Relaxed structures: Sc2NS

Films of Sc2NS with (11-20) faces were cut to different thicknesses. Each has the bulk's composition, and bare surfaces. Indices refer to the conventional cell of the ordered crystal (P63/mmc). The in-plane lattice was held at the bulk's, and all atoms relaxed.

Sc2NS (P63/mmc), relaxed in PBEsol:
{"group": "P6_3/mmc", "cell": {"a": 3.324, "c": 11.659}, "sites": [["N", "2a", 0, 0, 0], ["S", "2c", "1/3", "2/3", 0.25], ["Sc", "4f", "1/3", "2/3", 0.6013]]}

Sc2NS (P63/mmc), relaxed in r2SCAN+D3(BJ):
{"group": "P6_3/mmc", "cell": {"a": 3.344, "c": 11.68}, "sites": [["N", "2a", 0, 0, 0], ["S", "2c", "1/3", "2/3", 0.25], ["Sc", "4f", "1/3", "2/3", 0.6012]]}

The (11-20) surface of Sc2NS (P63/mmc), 5.0 Å film, relaxed in r2SCAN:
24
Lattice="11.7342 0 0 0 5.8221 0 0 0 16.3244" pbc="T T F"
S 8.801 0.674 6.146
S 2.934 5.148 6.146
Sc 1.144 1.156 6.59
Sc 4.723 1.156 6.59
Sc 7.011 4.666 6.59
Sc 10.59 4.666 6.59
N 0 2.911 6.725
N 5.867 2.911 6.725
N 0 0 8.162
N 5.867 0 8.162
Sc 7.106 1.846 8.162
Sc 10.495 1.846 8.162
S 2.934 2.059 8.162
S 8.801 3.763 8.162
Sc 1.239 3.976 8.162
Sc 4.628 3.976 8.162
N 0 2.911 9.599
N 5.867 2.911 9.599
Sc 1.144 1.156 9.735
Sc 4.723 1.156 9.735
Sc 7.011 4.666 9.735
Sc 10.59 4.666 9.735
S 8.801 0.674 10.179
S 2.934 5.148 10.179

The (11-20) surface of Sc2NS (P63/mmc), 5.0 Å film, relaxed in PBEsol:
24
Lattice="11.6587 0 0 0 5.758 0 0 0 16.3244" pbc="T T F"
S 8.744 0.689 6.185
S 2.915 5.069 6.185
Sc 1.144 1.144 6.611
Sc 4.685 1.144 6.611
Sc 6.974 4.614 6.611
Sc 10.515 4.614 6.611
N 0 2.879 6.723
N 5.829 2.879 6.723
N 0 0 8.162
N 5.829 0 8.162
Sc 7.076 1.824 8.162
Sc 10.412 1.824 8.162
S 2.915 2.021 8.162
S 8.744 3.737 8.162
Sc 1.246 3.934 8.162
Sc 4.583 3.934 8.162
N 0 2.879 9.601
N 5.829 2.879 9.601
Sc 1.144 1.144 9.714
Sc 4.685 1.144 9.714
Sc 6.974 4.614 9.714
Sc 10.515 4.614 9.714
S 8.744 0.689 10.139
S 2.915 5.069 10.139

The (11-20) surface of Sc2NS (P63/mmc), 5.0 Å film, relaxed in r2SCAN+D3(BJ):
24
Lattice="11.6791 0 0 0 5.7929 0 0 0 16.3244" pbc="T T F"
S 8.759 0.69 6.148
S 2.92 5.103 6.148
Sc 1.133 1.141 6.575
Sc 4.707 1.141 6.575
Sc 6.972 4.652 6.575
Sc 10.547 4.652 6.575
N 0 2.896 6.729
N 5.84 2.896 6.729
N 0 0 8.162
N 5.84 0 8.162
Sc 7.079 1.841 8.162
Sc 10.439 1.841 8.162
S 2.92 2.028 8.162
S 8.759 3.765 8.162
Sc 1.24 3.952 8.162
Sc 4.6 3.952 8.162
N 0 2.896 9.595
N 5.84 2.896 9.595
Sc 1.133 1.141 9.749
Sc 4.707 1.141 9.749
Sc 6.972 4.652 9.749
Sc 10.547 4.652 9.749
S 8.759 0.69 10.176
S 2.92 5.103 10.176

The (11-20) surface of Sc2NS (P63/mmc), 6.6 Å film, relaxed in r2SCAN:
32
Lattice="11.7342 0 0 0 5.8221 0 0 0 17.9866" pbc="T T F"
S 8.801 0.676 6.117
S 2.934 5.146 6.117
Sc 1.176 1.162 6.641
Sc 4.691 1.162 6.641
Sc 7.043 4.66 6.641
Sc 10.558 4.66 6.641
N 0 2.911 6.722
N 5.867 2.911 6.722
N 0 0 8.043
N 5.867 0 8.043
Sc 7.089 1.85 8.098
Sc 10.512 1.85 8.098
Sc 1.222 3.972 8.098
Sc 4.645 3.972 8.098
S 2.934 2.06 8.155
S 8.801 3.762 8.155
S 8.801 0.851 9.832
S 2.934 4.971 9.832
Sc 1.222 1.061 9.889
Sc 4.645 1.061 9.889
N 0 2.911 9.944
N 5.867 2.911 9.944
Sc 7.089 4.761 9.889
Sc 10.512 4.761 9.889
N 0 0 11.265
N 5.867 0 11.265
Sc 7.043 1.749 11.346
Sc 10.558 1.749 11.346
Sc 1.176 4.073 11.346
Sc 4.691 4.073 11.346
S 2.934 2.235 11.869
S 8.801 3.587 11.869

The (11-20) surface of Sc2NS (P63/mmc), 6.6 Å film, relaxed in PBEsol:
32
Lattice="11.6587 0 0 0 5.758 0 0 0 17.9866" pbc="T T F"
S 8.744 0.697 6.18
S 2.915 5.061 6.18
Sc 1.17 1.138 6.664
Sc 4.659 1.138 6.664
N 0 2.879 6.732
N 5.829 2.879 6.732
Sc 7 4.62 6.664
Sc 10.488 4.62 6.664
N 0 0 8.068
N 5.829 0 8.068
Sc 7.046 1.835 8.11
Sc 10.442 1.835 8.11
Sc 1.217 3.923 8.11
Sc 4.613 3.923 8.11
S 2.915 2.027 8.166
S 8.744 3.731 8.166
S 8.744 0.852 9.821
S 2.915 4.906 9.821
Sc 1.217 1.044 9.877
Sc 4.613 1.044 9.877
N 0 2.879 9.919
N 5.829 2.879 9.919
Sc 7.046 4.714 9.877
Sc 10.442 4.714 9.877
N 0 0 11.255
N 5.829 0 11.255
Sc 7 1.741 11.323
Sc 10.488 1.741 11.323
Sc 1.17 4.017 11.323
Sc 4.659 4.017 11.323
S 2.915 2.182 11.807
S 8.744 3.576 11.807

The (11-20) surface of Sc2NS (P63/mmc), 6.6 Å film, relaxed in r2SCAN+D3(BJ):
32
Lattice="11.6791 0 0 0 5.7929 0 0 0 17.9866" pbc="T T F"
S 8.759 0.689 6.118
S 2.92 5.103 6.118
Sc 1.17 1.151 6.637
Sc 4.67 1.151 6.637
Sc 7.009 4.642 6.637
Sc 10.509 4.642 6.637
N 0 2.896 6.719
N 5.84 2.896 6.719
N 0 0 8.052
N 5.84 0 8.052
Sc 7.057 1.845 8.103
Sc 10.462 1.845 8.103
Sc 1.217 3.948 8.103
Sc 4.622 3.948 8.103
S 2.92 2.04 8.154
S 8.759 3.753 8.154
S 8.759 0.856 9.832
S 2.92 4.937 9.832
Sc 1.217 1.052 9.884
Sc 4.622 1.052 9.884
N 0 2.896 9.935
N 5.84 2.896 9.935
Sc 7.057 4.741 9.884
Sc 10.462 4.741 9.884
N 0 0 11.268
N 5.84 0 11.268
Sc 7.009 1.745 11.349
Sc 10.509 1.745 11.349
Sc 1.17 4.048 11.349
Sc 4.67 4.048 11.349
S 2.92 2.207 11.869
S 8.759 3.586 11.869

The (11-20) surface of Sc2NS (P63/mmc), 8.3 Å film, relaxed in r2SCAN:
40
Lattice="11.7342 0 0 0 5.8221 0 0 0 19.6489" pbc="T T F"
S 8.801 0.63 6.032
S 2.934 5.192 6.032
Sc 1.165 1.149 6.624
Sc 4.702 1.149 6.624
Sc 7.032 4.673 6.624
Sc 10.569 4.673 6.624
N 0 2.911 6.731
N 5.867 2.911 6.731
N 0 0 8.068
N 5.867 0 8.068
S 2.934 2.037 8.126
S 8.801 3.786 8.126
Sc 7.065 1.887 8.161
Sc 10.537 1.887 8.161
Sc 1.198 3.935 8.161
Sc 4.67 3.935 8.161
S 8.801 0.892 9.824
Sc 1.175 1 9.824
Sc 4.692 1 9.824
N 0 2.911 9.824
N 5.867 2.911 9.824
Sc 7.042 4.822 9.824
Sc 10.559 4.822 9.824
S 2.934 4.93 9.824
Sc 7.065 1.887 11.487
Sc 10.537 1.887 11.487
S 2.934 2.037 11.523
S 8.801 3.786 11.523
Sc 1.198 3.935 11.487
Sc 4.67 3.935 11.487
N 0 0 11.581
N 5.867 0 11.581
N 0 2.911 12.918
N 5.867 2.911 12.918
Sc 1.165 1.149 13.025
Sc 4.702 1.149 13.025
Sc 7.032 4.673 13.025
Sc 10.569 4.673 13.025
S 8.801 0.63 13.617
S 2.934 5.192 13.617

The (11-20) surface of Sc2NS (P63/mmc), 8.3 Å film, relaxed in PBEsol:
40
Lattice="11.6587 0 0 0 5.758 0 0 0 19.6489" pbc="T T F"
S 8.744 0.668 6.128
S 2.915 5.09 6.128
Sc 1.162 1.125 6.66
Sc 4.668 1.125 6.66
Sc 6.991 4.633 6.66
Sc 10.497 4.633 6.66
N 0 2.879 6.75
N 5.829 2.879 6.75
N 0 0 8.1
N 5.829 0 8.1
Sc 7.03 1.867 8.171
Sc 10.459 1.867 8.171
S 2.915 2.001 8.157
S 8.744 3.757 8.157
Sc 1.2 3.891 8.171
Sc 4.629 3.891 8.171
S 8.744 0.885 9.824
Sc 1.168 0.992 9.824
Sc 4.662 0.992 9.824
N 0 2.879 9.824
N 5.829 2.879 9.824
Sc 6.997 4.766 9.824
Sc 10.491 4.766 9.824
S 2.915 4.873 9.824
N 0 0 11.548
N 5.829 0 11.548
Sc 7.03 1.867 11.478
Sc 10.459 1.867 11.478
S 2.915 2.001 11.492
S 8.744 3.757 11.492
Sc 1.2 3.891 11.478
Sc 4.629 3.891 11.478
N 0 2.879 12.899
N 5.829 2.879 12.899
Sc 1.162 1.125 12.989
Sc 4.668 1.125 12.989
Sc 6.991 4.633 12.989
Sc 10.497 4.633 12.989
S 8.744 0.668 13.521
S 2.915 5.09 13.521

The (11-20) surface of Sc2NS (P63/mmc), 8.3 Å film, relaxed in r2SCAN+D3(BJ):
40
Lattice="11.6791 0 0 0 5.7929 0 0 0 19.6489" pbc="T T F"
S 8.759 0.656 6.055
S 2.92 5.137 6.055
Sc 1.16 1.139 6.625
Sc 4.679 1.139 6.625
Sc 7 4.654 6.625
Sc 10.519 4.654 6.625
N 0 2.896 6.732
N 5.84 2.896 6.732
N 0 0 8.075
N 5.84 0 8.075
S 2.92 2.017 8.133
S 8.759 3.776 8.133
Sc 7.037 1.878 8.161
Sc 10.482 1.878 8.161
Sc 1.198 3.915 8.161
Sc 4.642 3.915 8.161
S 8.759 0.892 9.824
Sc 1.17 0.996 9.824
Sc 4.67 0.996 9.824
N 0 2.896 9.824
N 5.84 2.896 9.824
Sc 7.009 4.797 9.824
Sc 10.509 4.797 9.824
S 2.92 4.901 9.824
Sc 7.037 1.878 11.488
Sc 10.482 1.878 11.488
S 2.92 2.017 11.516
S 8.759 3.776 11.516
Sc 1.198 3.915 11.488
Sc 4.642 3.915 11.488
N 0 0 11.573
N 5.84 0 11.573
N 0 2.896 12.917
N 5.84 2.896 12.917
Sc 1.16 1.139 13.023
Sc 4.679 1.139 13.023
Sc 7 4.654 13.023
Sc 10.519 4.654 13.023
S 8.759 0.656 13.594
S 2.92 5.137 13.594
